Relaxed surfaces of TiGaAl2 (P4/mmm)

Miller indices refer to the conventional cell with roughly a = 3.9 Å, c = 4.0 Å. A slab's termination, or an adsorbate's site, needn't be the most stable one. Unless it was free, the lattice is the bulk crystal's, which may come from another functional.

A (212) slab (32 Al, 16 Ga and 16 Ti atoms), relaxed in r2SCAN:
64
Lattice="5.5614 0 0 -0.0645 16.7698 0 0 0 25.1927" pbc="T T F"
Ga 1.486 1.263 7.387
Al 4.26 1.298 7.378
Al 2.865 7.382 7.839
Al 0.038 15.773 7.843
Ti 0.079 7.34 8.129
Ti 2.824 15.842 8.229
Ga 1.469 5.107 8.504
Al 4.22 5.086 8.48
Al 1.413 13.509 8.485
Ga 4.219 13.511 8.497
Al 0.1 2.834 9.095
Al 2.822 11.246 9.091
Ti 2.87 2.812 9.376
Ti 0.04 11.329 9.44
Ga 1.442 8.935 9.745
Al 4.198 8.933 9.753
Al 1.432 0.492 10
Ga 4.284 0.484 10.008
Al 0.057 6.512 10.609
Ti 2.846 6.567 10.653
Al 2.796 14.896 10.675
Ti 0.017 14.952 10.749
Al 1.449 4.209 11.231
Ga 4.236 4.211 11.242
Ga 1.426 12.618 11.278
Al 4.175 12.622 11.277
Al 0.038 10.269 11.885
Ti 2.82 10.267 11.898
Ti 0.066 1.899 11.971
Al 2.852 1.899 11.967
Al 1.438 7.952 12.522
Ga 4.222 7.952 12.525
Ga 1.404 16.324 12.667
Al 4.188 16.324 12.671
Ti 0.063 5.607 13.222
Al 2.838 5.607 13.225
Al 0.026 14.007 13.308
Ti 2.806 14.009 13.294
Al 1.451 11.654 13.915
Ga 4.2 11.658 13.915
Ga 1.454 3.295 13.951
Al 4.242 3.297 13.962
Ti 0.047 9.324 14.443
Ti 2.844 0.939 14.54
Al 2.83 9.38 14.518
Al 0.072 0.994 14.584
Ga 1.407 7.022 15.184
Al 4.258 7.015 15.192
Al 1.428 15.343 15.44
Ga 4.184 15.341 15.448
Ti 2.821 4.694 15.817
Ti 0.024 12.947 15.752
Al 0.029 4.672 16.097
Al 2.804 13.03 16.101
Al 1.47 2.421 16.713
Ga 4.221 2.399 16.688
Ga 1.407 10.765 16.696
Al 4.213 10.767 16.707
Ti 2.802 8.434 16.964
Ti 0.05 0.166 17.064
Al 0.027 8.503 17.349
Al 2.825 0.124 17.354
Al 1.43 6.209 17.815
Ga 4.204 6.243 17.806
